Relaxed structures from a DFT study of one Ne atom in porous organosilicate glass (SiCOH) with two methyl groups to three Si (modelled as Si27C18O45H54)

They can include metastable forms, forms that only their symmetry keeps from distorting, and reference structures, such as a clean host or a free molecule. Many lattices were held, and may come from another functional. Learned potentials proposed many of the starting structures, and made any amorphous part.

A cell of the film with one added Ne (18 C, 54 H, 1 Ne, 45 O and 27 Si atoms), relaxed in r2SCAN+rVV10:
145
Lattice="13.1147 -0.3886 -0.0922 -0.3884 13.3201 0.3641 -0.1153 0.3827 12.5071" pbc="T T T"
O 9.838 -0.282 -0.029
C 11.531 3.243 0.049
O 3.109 1.03 0.183
H 11.409 9.787 0.41
C 10.477 10.361 0.352
Si 10.816 12.17 0.448
O 0.818 5.053 0.686
Si 2.033 11.049 0.693
Si 7.968 13.076 1.002
O 8.037 1.276 1.121
H 11.459 2.896 1.086
Si 2.257 5.643 1.155
H 9.831 10.042 1.178
O 1.681 9.608 1.304
H 8.006 4.343 1.531
Si 3.123 0.358 1.644
H 6.328 3.773 1.576
H 3.425 3.564 1.715
O 1.951 7.04 1.907
O 2.471 12.081 1.865
O 11.57 12.533 1.85
C 7.27 3.803 2.134
O 4.573 0.593 2.303
C 3.138 4.469 2.262
H 4.488 8.729 2.322
O 7.989 12.094 2.305
Si 7.859 2.104 2.507
Si 2.065 8.541 2.47
H 6.771 9.307 2.452
O 2.002 1.059 2.57
H 4.048 4.915 2.676
H 2.49 4.161 3.089
H 7.102 4.37 3.054
C 3.753 8.873 3.121
O 12.65 10.555 3.201
O 9.274 2.124 3.303
Si 11.841 11.957 3.329
H 8.234 9.232 3.445
C 7.206 9.61 3.407
Si 5.58 0.264 3.524
O 6.795 1.322 3.474
H 3.855 9.9 3.487
O 0.924 8.7 3.62
Si 7.241 11.437 3.593
O 5.737 12.068 3.704
H 4.01 8.19 3.937
Si 1.232 1.085 3.988
H 11.282 6.307 4.001
O 10.468 11.679 4.122
H 6.638 9.131 4.21
O 0.697 2.575 4.325
O -0.421 13.407 4.289
Si 0.227 9.95 4.367
Si 9.862 2.013 4.817
O 11.293 2.774 4.815
H 9.855 7.012 4.788
O 4.842 0.424 4.944
H 2.735 6.15 5.005
C 10.81 6.51 4.968
O 8.023 11.85 4.959
O 10.118 0.461 5.217
O 2.219 0.631 5.175
O 1.352 10.799 5.166
O 12.231 8.972 5.287
Si 12.802 2.735 5.405
H 10.612 5.544 5.443
Si 9.561 12.182 5.381
H 8.542 3.846 5.795
O 0.089 4.659 5.811
Si 3.584 0.234 5.949
H 7.742 2.281 6.018
C 8.711 2.79 6.029
H 3.04 4.715 5.987
C 2.679 5.749 6.024
Si 11.906 7.55 6.012
H 2.42 8.405 6.312
O 0.221 7.207 6.412
Si 0.939 5.763 6.629
H 3.942 9.251 6.635
Si 2.02 10.775 6.65
H 12.707 0.648 6.73
H 3.356 6.322 6.662
O 3.092 11.99 6.745
H 9.913 10.237 6.837
C 12.926 1.703 6.929
C 2.89 9.173 6.929
C 10.039 11.32 6.929
H 9.114 2.732 7.046
H 3.812 2.336 7.213
H 11.094 11.507 7.158
C 3.816 1.267 7.449
O 11.184 7.904 7.425
H 0.815 2.148 7.455
H 12.222 2.054 7.692
O 0.799 11.024 7.703
H 9.442 11.671 7.777
H 4.771 1.035 7.933
H 2.838 8.838 7.969
H 3.015 1.074 8.172
O 0.902 5.418 8.223
H 4.728 10.185 8.883
Si 11.523 7.964 9.015
H 4.664 7.248 9.053
O 12.487 9.228 9.334
Si 0.467 10.779 9.264
O 12.296 6.596 9.421
H 4.371 5.57 9.529
H 4.58 11.825 9.521
H 2.569 3.546 9.621
Si 0.506 6.079 9.65
H 9.42 9.016 9.681
H 9.306 7.25 9.754
C 4.661 10.771 9.804
C 4.537 6.58 9.912
O -0.126 12.144 9.903
C 9.957 8.104 9.961
O 1.834 10.368 10.012
H 3.97 2.548 10.065
O 1.727 7.01 10.166
H 5.596 10.642 10.357
C 3.132 3.127 10.462
H 5.476 6.581 10.475
O 1.345 0.914 10.677
O 0.203 4.869 10.664
Si 3.227 10.262 10.833
H 6.968 0.232 11.046
Si 3.139 7.16 10.963
H 10.148 8.136 11.038
H 3.54 3.955 11.051
O 3.369 8.726 11.341
Si -0.008 12.962 11.293
Si 2.063 2.099 11.54
O 11.648 13.037 11.714
H 10.978 2.853 11.916
H 9.861 10.491 11.919
H 6.805 11.887 11.963
O 3.131 11.249 12.133
Si 0.048 4.33 12.198
Ne 12.759 7.864 12.189
O 0.92 2.961 12.295
O 3.069 6.307 12.344
C 6.588 12.907 12.294
O 0.609 11.998 12.442
H 10.814 4.535 12.46
H 5.581 12.912 12.727

A cell of the film with one added Ne (18 C, 54 H, 1 Ne, 45 O and 27 Si atoms), relaxed in r2SCAN+rVV10:
145
Lattice="13.1147 -0.3886 -0.0922 -0.3884 13.3201 0.3641 -0.1153 0.3827 12.5071" pbc="T T T"
O 3.109 1.023 0.173
O 9.453 13.024 0.325
H 11.433 9.787 0.42
C 10.499 10.356 0.359
Si 10.826 12.168 0.44
O 0.793 5.058 0.669
Si 2.036 11.048 0.681
H 11.446 2.864 1.049
Si 7.972 13.065 0.992
O 8.043 1.267 1.107
Si 2.233 5.643 1.145
H 9.857 10.043 1.191
O 1.668 9.608 1.285
H 7.995 4.334 1.492
Si 3.13 0.353 1.635
H 6.32 3.755 1.551
H 3.393 3.562 1.711
O 11.58 12.545 1.84
O 1.925 7.042 1.894
O 2.474 12.076 1.858
C 7.264 3.796 2.104
O 4.585 0.586 2.284
C 3.109 4.47 2.255
H 4.48 8.709 2.279
O 7.989 12.088 2.298
Si 7.862 2.103 2.489
Si 2.057 8.543 2.452
H 6.761 9.303 2.465
O 2.016 1.056 2.568
H 4.022 4.916 2.665
H 7.098 4.373 3.019
H 2.462 4.168 3.085
C 3.754 8.864 3.084
O 12.658 10.568 3.195
O 9.278 2.135 3.285
Si 11.848 11.97 3.32
H 8.234 9.229 3.445
C 7.207 9.609 3.415
H 3.869 9.892 3.445
Si 5.585 0.266 3.513
O 6.803 1.321 3.461
O 0.93 8.713 3.614
Si 7.246 11.437 3.592
O 5.742 12.068 3.706
H 4.014 8.183 3.902
Si 1.24 1.094 3.982
H 11.297 6.338 3.985
O 10.474 11.694 4.111
H 6.645 9.135 4.225
O 0.707 2.585 4.311
O -0.416 13.42 4.282
Si 0.238 9.966 4.36
Si 9.868 2.028 4.797
O 11.301 2.786 4.79
H 9.869 7.043 4.772
O 4.84 0.438 4.927
H 2.754 6.158 5.008
C 10.823 6.536 4.952
O 8.032 11.855 4.954
O 10.118 0.477 5.204
O 2.219 0.643 5.178
O 1.368 10.817 5.153
O 12.246 8.993 5.288
Si 12.807 2.751 5.384
H 10.62 5.569 5.421
Si 9.569 12.197 5.371
H 8.557 3.867 5.772
O 0.094 4.678 5.783
Si 3.591 0.247 5.942
H 7.751 2.305 6.004
C 8.722 2.811 6.01
H 3.047 4.722 5.991
C 2.688 5.757 6.025
Si 11.919 7.567 6.004
H 2.437 8.418 6.292
O 0.233 7.222 6.4
Si 0.943 5.774 6.615
H 3.958 9.265 6.614
Si 2.034 10.786 6.638
H 12.699 0.676 6.726
H 3.359 6.328 6.67
O 3.103 12.003 6.74
H 9.937 10.261 6.835
C 12.925 1.73 6.917
C 2.907 9.186 6.91
C 10.055 11.345 6.923
H 9.128 2.754 7.026
H 11.109 11.541 7.15
H 3.832 2.349 7.204
C 3.83 1.281 7.44
H 0.814 2.174 7.444
O 11.198 7.911 7.421
H 12.221 2.093 7.674
O 0.811 11.029 7.69
H 9.456 11.696 7.77
H 4.784 1.044 7.924
H 2.857 8.847 7.95
H 3.029 1.093 8.163
O 0.887 5.419 8.206
H 4.748 10.167 8.887
Ne 10.145 0.649 9.043
Si 11.535 7.972 9.011
H 4.682 7.246 9.063
O 12.509 9.229 9.329
Si 0.482 10.785 9.252
O 12.297 6.6 9.427
H 4.381 5.567 9.531
H 4.611 11.81 9.52
H 2.58 3.552 9.618
Si 0.505 6.077 9.638
H 9.31 7.277 9.748
H 9.44 9.042 9.678
C 4.682 10.756 9.806
C 4.545 6.576 9.919
O -0.117 12.15 9.888
C 9.969 8.125 9.956
O 1.852 10.383 9.996
H 3.979 2.55 10.061
O 1.732 7.003 10.147
H 5.614 10.62 10.363
C 3.141 3.13 10.458
H 5.478 6.573 10.492
O 0.206 4.861 10.647
O 1.345 0.925 10.663
Si 3.238 10.26 10.827
H 6.984 0.205 11.029
Si 3.137 7.156 10.957
H 10.162 8.152 11.032
H 3.551 3.955 11.05
O 3.365 8.722 11.334
Si -0.002 12.968 11.277
Si 2.068 2.102 11.532
O 11.652 13.035 11.703
H 10.988 2.821 11.874
H 9.88 10.474 11.931
H 6.807 11.866 11.968
O 3.142 11.243 12.129
Si 0.042 4.325 12.18
O 0.929 2.965 12.291
O 3.053 6.303 12.337
C 6.594 12.892 12.285
H 10.797 4.5 12.42
O 0.622 12.007 12.425
C 11.409 3.598 12.521
H 5.586 12.909 12.712

A cell of the film with one added Ne (18 C, 54 H, 1 Ne, 45 O and 27 Si atoms), relaxed in r2SCAN+rVV10:
145
Lattice="13.1147 -0.3886 -0.0922 -0.3884 13.3201 0.3641 -0.1153 0.3827 12.5071" pbc="T T T"
O 9.871 -0.223 -0.029
O 3.152 1.038 0.207
C 10.513 10.417 0.314
H 11.44 9.842 0.41
O 0.912 5.154 0.546
Si 10.847 12.226 0.454
Si 8.379 -0.229 0.616
Si 2.059 11.079 0.711
H 11.527 3.02 0.94
O 8.013 1.274 1.121
Si 2.337 5.698 1.104
H 9.827 10.087 1.103
O 1.717 9.625 1.298
H 7.912 4.33 1.542
H 3.47 3.586 1.598
H 6.251 3.717 1.614
Si 3.119 0.38 1.675
O 2.017 7.061 1.911
O 2.478 12.1 1.901
O 11.574 12.562 1.875
C 7.2 3.772 2.157
C 3.15 4.453 2.186
H 6.775 9.31 2.291
O 8.019 12.089 2.267
O 4.543 0.624 2.38
H 4.494 8.777 2.449
Si 7.836 2.086 2.516
Si 2.069 8.563 2.48
O 1.962 1.087 2.556
H 4.032 4.868 2.683
H 2.456 4.093 2.952
H 7.032 4.336 3.08
Ne 12.913 5.098 3.146
C 3.719 8.919 3.209
O 12.645 10.57 3.21
O 9.26 2.133 3.295
H 8.232 9.197 3.289
C 7.203 9.575 3.261
Si 11.84 11.972 3.35
Si 5.592 0.218 3.539
O 6.811 1.272 3.499
Si 7.239 11.394 3.515
O 0.876 8.69 3.581
H 3.796 9.948 3.576
O 5.736 12.033 3.614
Si 1.245 1.079 4.003
H 3.937 8.238 4.039
H 6.632 9.063 4.04
H 10.858 6.417 4.072
O 10.466 11.688 4.137
O -0.421 13.415 4.32
O 0.733 2.56 4.415
Si 0.182 9.922 4.359
H 2.422 6.099 4.654
Si 9.826 1.988 4.814
O 11.294 2.673 4.815
O 7.994 11.754 4.91
O 4.904 0.301 4.991
O 2.278 0.574 5.127
C 10.572 6.556 5.119
H 9.597 7.054 5.146
O 9.994 0.427 5.223
O 12.151 8.937 5.234
O 1.305 10.728 5.204
Si 9.507 12.145 5.372
Si 12.771 2.632 5.477
H 2.908 4.698 5.612
H 10.467 5.563 5.569
C 2.536 5.727 5.678
H 8.564 3.874 5.768
Si 3.606 0.158 5.954
H 7.717 2.336 6.01
C 8.701 2.817 6.016
O -0.01 4.541 6.002
Si 11.823 7.552 6.024
H 3.293 6.329 6.186
O 0.116 7.142 6.304
Si 0.913 5.747 6.548
H 2.29 8.327 6.466
H 3.852 9.144 6.638
H 12.697 0.464 6.671
Si 1.974 10.722 6.686
H 9.884 10.204 6.827
O 3.063 11.923 6.763
C 12.856 1.513 6.942
C 9.966 11.29 6.93
H 9.1 2.76 7.034
C 2.82 9.116 7.004
H 3.801 2.278 7.189
H 11.004 11.513 7.201
C 3.815 1.213 7.443
H 0.717 1.976 7.528
O 11.243 7.974 7.482
H 12.095 1.786 7.682
O 0.759 11.004 7.739
H 9.325 11.612 7.757
H 4.77 1 7.935
H 2.83 8.845 8.064
H 3.013 1.025 8.165
O 1.137 5.571 8.153
H 4.687 10.406 8.819
H 4.763 7.281 9.021
Si 11.595 7.965 9.068
Si 0.471 10.806 9.317
O 12.436 6.615 9.385
O 12.499 9.257 9.45
H 2.717 3.523 9.609
H 4.49 5.62 9.562
Si 0.675 6.14 9.595
H 4.552 12.005 9.554
H 9.438 7.096 9.823
H 9.442 8.867 9.798
C 4.657 10.938 9.774
C 4.657 6.644 9.907
O -0.113 12.187 9.93
C 10.04 7.983 10.043
O 1.856 10.423 10.045
H 4.088 2.499 10.089
O 1.847 7.084 10.186
H 5.617 10.79 10.276
C 3.257 3.103 10.464
O 0.385 4.868 10.541
H 5.605 6.67 10.453
O 1.406 0.941 10.684
Si 3.274 10.356 10.831
H 7.024 0.25 11.006
H 3.676 3.932 11.046
Si 3.27 7.246 10.959
H 10.249 8 11.116
O 3.497 8.818 11.304
Si 0.03 13.009 11.315
Si 2.146 2.118 11.541
O 11.7 13.117 11.746
H 11.089 2.929 11.775
H 9.946 10.56 11.853
H 6.893 11.903 11.901
Si 0.164 4.393 12.088
O 3.165 11.31 12.154
C 6.643 12.912 12.245
O 1.017 3.021 12.269
H 10.923 4.629 12.264
C 11.515 3.718 12.403
O 3.213 6.412 12.353
O 0.637 12.036 12.463
H 5.629 12.885 12.659

A cell of the film with one added Ne (18 C, 54 H, 1 Ne, 45 O and 27 Si atoms), relaxed in r2SCAN+rVV10:
145
Lattice="13.1147 -0.3886 -0.0922 -0.3884 13.3201 0.3641 -0.1153 0.3827 12.5071" pbc="T T T"
O 9.848 -0.281 -0.035
C 11.535 3.23 0.026
O 3.113 1.028 0.175
C 10.493 10.364 0.349
H 11.424 9.791 0.413
Si 10.829 12.174 0.439
O 0.809 5.064 0.669
Si 2.04 11.053 0.684
Si 7.976 13.081 0.988
O 8.053 1.281 1.114
H 11.46 2.883 1.062
Si 2.248 5.648 1.145
H 9.845 10.049 1.175
O 1.675 9.612 1.29
H 8.012 4.345 1.523
Si 3.132 0.359 1.638
H 6.336 3.771 1.572
H 3.407 3.566 1.71
O 11.585 12.54 1.84
O 1.94 7.045 1.896
O 2.479 12.08 1.86
C 7.278 3.804 2.127
O 4.584 0.595 2.289
C 3.123 4.473 2.255
H 4.489 8.719 2.286
O 7.982 12.093 2.286
H 6.76 9.31 2.441
Si 7.87 2.106 2.501
Si 2.066 8.546 2.455
O 2.014 1.06 2.568
H 4.035 4.917 2.667
H 7.111 4.372 3.048
H 2.475 4.169 3.083
C 3.761 8.871 3.09
O 12.667 10.565 3.194
O 9.284 2.129 3.3
Si 11.854 11.964 3.32
H 8.23 9.232 3.424
C 7.202 9.612 3.393
Si 5.587 0.27 3.515
O 6.807 1.322 3.465
H 3.873 9.899 3.452
O 0.938 8.71 3.617
Si 7.243 11.439 3.58
O 5.74 12.071 3.704
H 4.021 8.19 3.908
Si 1.24 1.092 3.983
H 11.295 6.333 3.987
O 10.48 11.682 4.109
H 6.639 9.133 4.2
O 0.704 2.582 4.317
O -0.415 13.416 4.283
Si 0.244 9.963 4.362
Si 9.869 2.013 4.814
O 11.299 2.775 4.817
H 9.869 7.04 4.776
O 4.843 0.441 4.931
O 8.034 11.848 4.94
H 2.75 6.154 5
C 10.822 6.533 4.955
O 10.125 0.459 5.208
O 2.222 0.64 5.176
O 1.372 10.813 5.157
O 12.249 8.99 5.285
Si 12.81 2.744 5.398
H 10.62 5.566 5.425
Si 9.57 12.18 5.367
H 8.548 3.838 5.805
O 0.095 4.672 5.794
Si 3.592 0.247 5.944
H 7.742 2.271 6.005
C 8.713 2.779 6.028
H 3.05 4.72 5.984
C 2.689 5.755 6.018
Si 11.921 7.565 6.004
H 2.439 8.417 6.302
O 0.235 7.219 6.399
Si 0.947 5.772 6.617
H 3.961 9.263 6.621
Si 2.038 10.786 6.641
H 12.724 0.664 6.734
H 3.364 6.327 6.66
O 3.108 12.002 6.741
H 9.911 10.234 6.824
C 12.944 1.72 6.927
C 2.91 9.185 6.918
C 10.039 11.316 6.918
H 9.109 2.708 7.046
H 3.821 2.351 7.204
H 11.094 11.501 7.153
C 3.827 1.282 7.442
H 0.835 2.167 7.448
O 11.203 7.911 7.421
Ne 6.465 12.606 7.442
H 12.244 2.075 7.691
O 0.815 11.031 7.693
H 9.438 11.67 7.762
H 4.782 1.052 7.925
H 2.861 8.849 7.958
H 3.027 1.09 8.165
O 0.9 5.425 8.21
H 4.748 10.194 8.881
Si 11.539 7.974 9.011
H 4.69 7.249 9.06
O 12.507 9.235 9.329
Si 0.485 10.788 9.255
O 12.308 6.606 9.427
H 4.389 5.571 9.529
H 4.599 11.831 9.524
H 2.584 3.556 9.62
Si 0.515 6.082 9.641
H 9.316 7.271 9.743
H 9.441 9.037 9.68
C 4.68 10.776 9.804
C 4.554 6.58 9.917
O -0.112 12.153 9.891
C 9.973 8.121 9.955
O 1.852 10.381 10.001
H 3.984 2.555 10.063
O 1.742 7.007 10.153
H 5.613 10.645 10.358
C 3.146 3.134 10.46
H 5.488 6.576 10.487
O 0.213 4.866 10.649
O 1.351 0.928 10.664
Si 3.242 10.266 10.827
H 6.99 0.255 11.025
Si 3.149 7.161 10.958
H 10.164 8.146 11.031
H 3.555 3.96 11.052
O 3.378 8.728 11.331
Si 0.002 12.972 11.28
Si 2.073 2.105 11.534
O 11.657 13.042 11.703
H 10.992 2.835 11.891
H 9.88 10.489 11.916
H 6.812 11.906 11.936
O 3.144 11.248 12.131
Si 0.051 4.331 12.183
O 0.932 2.969 12.292
O 3.07 6.311 12.339
C 6.6 12.926 12.27
H 10.81 4.516 12.433
O 0.624 12.011 12.43
H 5.591 12.936 12.697

A cell of the film with one added Ne (18 C, 54 H, 1 Ne, 45 O and 27 Si atoms), relaxed in r2SCAN+rVV10:
145
Lattice="13.1147 -0.3886 -0.0922 -0.3884 13.3201 0.3641 -0.1153 0.3827 12.5071" pbc="T T T"
O 9.82 -0.276 -0.03
O 3.103 1.026 0.187
C 10.469 10.37 0.323
H 11.399 9.797 0.405
Si 10.801 12.18 0.44
O 0.809 5.095 0.644
Si 2.012 11.056 0.693
H 11.455 2.914 1.041
Si 7.952 13.083 1.005
O 8.028 1.281 1.135
H 9.799 10.045 1.127
Si 2.246 5.658 1.151
O 1.648 9.614 1.297
H 7.973 4.345 1.542
Si 3.104 0.357 1.65
H 6.299 3.765 1.594
H 3.374 3.559 1.714
O 11.547 12.53 1.85
O 1.942 7.051 1.911
O 2.46 12.078 1.87
C 7.242 3.802 2.148
O 4.546 0.599 2.321
C 3.091 4.463 2.263
H 4.468 8.763 2.306
O 7.969 12.092 2.3
Si 7.84 2.106 2.522
Si 2.047 8.555 2.466
H 6.755 9.304 2.452
O 1.969 1.055 2.562
H 4 4.895 2.695
H 2.426 4.158 3.078
H 7.074 4.371 3.068
C 3.735 8.901 3.108
O 12.63 10.551 3.2
O 9.252 2.136 3.323
Si 11.819 11.951 3.328
H 8.22 9.235 3.444
C 7.191 9.609 3.407
Si 5.56 0.261 3.533
O 6.777 1.317 3.483
H 3.832 9.928 3.476
O 0.913 8.707 3.625
Si 7.221 11.437 3.59
O 5.716 12.066 3.7
H 4.001 8.219 3.923
Si 1.204 1.083 3.983
H 11.251 6.329 3.995
O 10.446 11.669 4.119
H 6.625 9.13 4.21
O 12.671 13.009 4.2
O 0.657 2.568 4.316
Si 0.208 9.953 4.371
Si 9.838 2.008 4.837
H 9.833 7.035 4.797
O 11.262 2.782 4.85
O 4.827 0.414 4.957
H 2.714 6.177 4.956
C 10.786 6.523 4.967
O 8.002 11.852 4.956
O 10.109 0.453 5.215
O 2.202 0.642 5.166
O 1.326 10.809 5.173
O 12.211 8.975 5.29
Si 12.782 2.739 5.408
H 10.583 5.552 5.43
Si 9.542 12.175 5.379
O 0.083 4.664 5.792
H 8.525 3.817 5.872
H 3.037 4.734 5.919
Si 3.559 0.241 5.953
H 7.694 2.255 5.993
C 2.672 5.766 5.971
Si 11.893 7.549 6.012
C 8.671 2.747 6.057
H 2.407 8.415 6.302
O 0.213 7.21 6.391
Si 0.941 5.77 6.598
H 3.355 6.336 6.606
H 3.924 9.267 6.632
H 12.716 0.66 6.745
Si 1.994 10.78 6.657
H 9.892 10.225 6.829
O 3.056 12.001 6.76
C 12.927 1.717 6.937
C 2.873 9.181 6.926
C 10.015 11.308 6.926
H 9.044 2.629 7.079
H 3.786 2.351 7.204
H 11.07 11.495 7.159
C 3.789 1.284 7.446
O 11.187 7.888 7.437
H 0.82 2.173 7.455
H 12.227 2.066 7.704
O 0.773 11.016 7.713
H 9.415 11.655 7.773
H 4.744 1.055 7.931
Ne 10.834 4.528 7.91
H 2.823 8.836 7.963
H 2.989 1.097 8.17
O 0.921 5.425 8.192
H 4.683 10.215 8.862
Si 11.528 7.957 9.027
H 4.761 7.25 9.105
Si 0.437 10.789 9.276
O 12.368 6.631 9.432
O 12.427 9.267 9.352
H 4.508 11.854 9.496
H 2.6 3.551 9.625
H 4.492 5.574 9.603
Si 0.555 6.079 9.629
H 9.374 8.9 9.705
H 9.352 7.13 9.771
C 4.613 10.802 9.781
O -0.128 12.169 9.905
C 4.625 6.595 9.973
C 9.96 8.017 9.978
O 1.792 10.349 10.028
H 3.99 2.542 10.08
O 1.803 6.974 10.139
H 5.555 10.694 10.326
C 3.153 3.128 10.47
O 0.232 4.861 10.629
H 5.547 6.627 10.561
O 1.334 0.94 10.679
Si 3.201 10.268 10.828
Si 3.187 7.161 10.975
H 6.95 0.259 11.051
H 3.565 3.954 11.061
H 10.154 8.055 11.054
O 3.378 8.736 11.336
Si -0.019 12.988 11.295
Si 2.069 2.112 11.545
O 11.636 13.063 11.715
H 11 2.85 11.872
H 9.883 10.505 11.873
H 6.783 11.909 11.954
O 3.107 11.253 12.13
Si 0.058 4.348 12.17
O 0.939 2.988 12.303
C 6.569 12.927 12.294
H 10.814 4.537 12.396
O 3.091 6.323 12.363
O 0.594 12.024 12.447
C 11.422 3.634 12.509
H 5.563 12.931 12.728

A cell of the film with one added Ne (18 C, 54 H, 1 Ne, 45 O and 27 Si atoms), relaxed in r2SCAN+rVV10:
145
Lattice="13.1147 -0.3886 -0.0922 -0.3884 13.3201 0.3641 -0.1153 0.3827 12.5071" pbc="T T T"
O 9.816 -0.24 -0.036
C 11.525 3.262 0.02
O 3.09 1.026 0.178
C 10.402 10.383 0.316
H 11.318 9.788 0.396
Si 10.776 12.184 0.443
Si 8.342 -0.189 0.645
O 0.813 5.075 0.661
Si 2.015 11.052 0.694
O 8.039 1.334 1.131
H 11.444 2.919 1.057
H 9.723 10.07 1.117
Si 2.252 5.649 1.152
O 1.668 9.607 1.302
Si 3.101 0.359 1.641
H 6.385 3.865 1.607
H 8.076 4.399 1.617
H 3.403 3.559 1.711
O 1.947 7.042 1.912
O 2.469 12.078 1.866
O 11.522 12.512 1.857
C 7.314 3.859 2.187
O 4.543 0.618 2.306
C 3.11 4.46 2.261
H 4.48 8.74 2.316
O 7.983 12.152 2.314
H 6.766 9.359 2.415
Si 7.861 2.14 2.531
Si 2.058 8.545 2.47
O 1.962 1.047 2.556
H 4.016 4.9 2.692
H 2.45 4.148 3.077
H 7.136 4.405 3.119
C 3.747 8.883 3.116
O 12.627 10.533 3.194
O 9.267 2.117 3.343
Si 11.811 11.93 3.33
H 8.23 9.278 3.408
C 7.2 9.651 3.375
Si 5.559 0.298 3.521
O 6.768 1.363 3.467
H 3.846 9.911 3.481
O 0.922 8.697 3.626
Si 7.228 11.475 3.587
O 5.724 12.104 3.698
H 4.007 8.202 3.934
Si 1.198 1.069 3.978
H 11.317 6.305 3.958
O 10.449 11.639 4.137
H 6.634 9.158 4.17
O 12.668 12.991 4.194
O 0.648 2.553 4.311
Si 0.211 9.942 4.368
H 9.872 6.998 4.722
O 4.826 0.458 4.944
Si 9.852 1.99 4.856
O 11.266 2.783 4.881
C 10.824 6.494 4.918
H 2.745 6.158 4.987
O 8.003 11.872 4.963
O 10.147 0.437 5.224
O 2.198 0.63 5.16
O 1.325 10.805 5.167
O 12.219 8.96 5.291
Si 12.794 2.726 5.419
H 10.617 5.521 5.373
Si 9.547 12.163 5.391
O 0.111 4.647 5.8
Si 3.564 0.242 5.938
H 8.558 3.788 5.932
H 7.695 2.239 5.998
H 3.064 4.729 5.973
C 2.692 5.76 6.006
Si 11.9 7.524 5.992
C 8.681 2.71 6.083
H 2.384 8.413 6.317
O 0.221 7.195 6.39
Si 0.952 5.76 6.613
H 3.363 6.341 6.644
H 3.911 9.245 6.65
Si 2.005 10.788 6.645
O 3.092 11.991 6.715
H 12.743 0.642 6.751
H 9.857 10.207 6.842
C 12.953 1.7 6.944
C 2.857 9.178 6.936
C 9.992 11.288 6.942
H 9.046 2.553 7.103
H 3.763 2.334 7.225
H 11.046 11.464 7.189
C 3.778 1.263 7.449
O 11.168 7.846 7.408
H 0.849 2.157 7.453
H 12.258 2.045 7.717
O 0.802 11.069 7.71
H 9.384 11.642 7.781
H 4.736 1.038 7.93
Ne 10.908 4.453 7.86
H 2.795 8.845 7.976
H 2.98 1.054 8.17
O 0.917 5.421 8.208
H 4.695 10.201 8.869
Si 11.52 7.95 8.994
H 4.708 7.24 9.073
O 12.442 9.252 9.28
Si 0.442 10.789 9.259
O 12.342 6.621 9.427
H 4.496 11.846 9.478
H 2.563 3.542 9.613
H 4.448 5.567 9.585
Si 0.536 6.08 9.638
H 9.382 8.941 9.656
H 9.336 7.174 9.763
C 4.61 10.8 9.779
C 4.589 6.589 9.947
C 9.956 8.056 9.949
O -0.148 12.146 9.918
O 1.787 10.341 10.024
H 3.96 2.541 10.065
O 1.772 6.988 10.154
H 5.549 10.71 10.334
C 3.122 3.124 10.457
H 5.523 6.623 10.517
O 0.215 4.866 10.643
O 1.321 0.921 10.677
Si 3.197 10.266 10.824
H 3.531 3.952 11.046
Si 3.169 7.162 10.971
H 10.154 8.115 11.023
H 6.926 0.281 11.067
O 3.376 8.734 11.336
Si -0.03 12.969 11.303
Si 2.048 2.102 11.537
O 11.627 13.049 11.724
H 10.976 2.87 11.887
H 9.811 10.535 11.864
H 6.763 11.938 11.993
O 3.103 11.255 12.121
Si 0.046 4.343 12.18
O 0.912 2.972 12.296
C 6.555 12.962 12.32
H 10.809 4.555 12.424
O 3.085 6.318 12.357
O 0.588 12.012 12.458
H 5.555 12.974 12.766
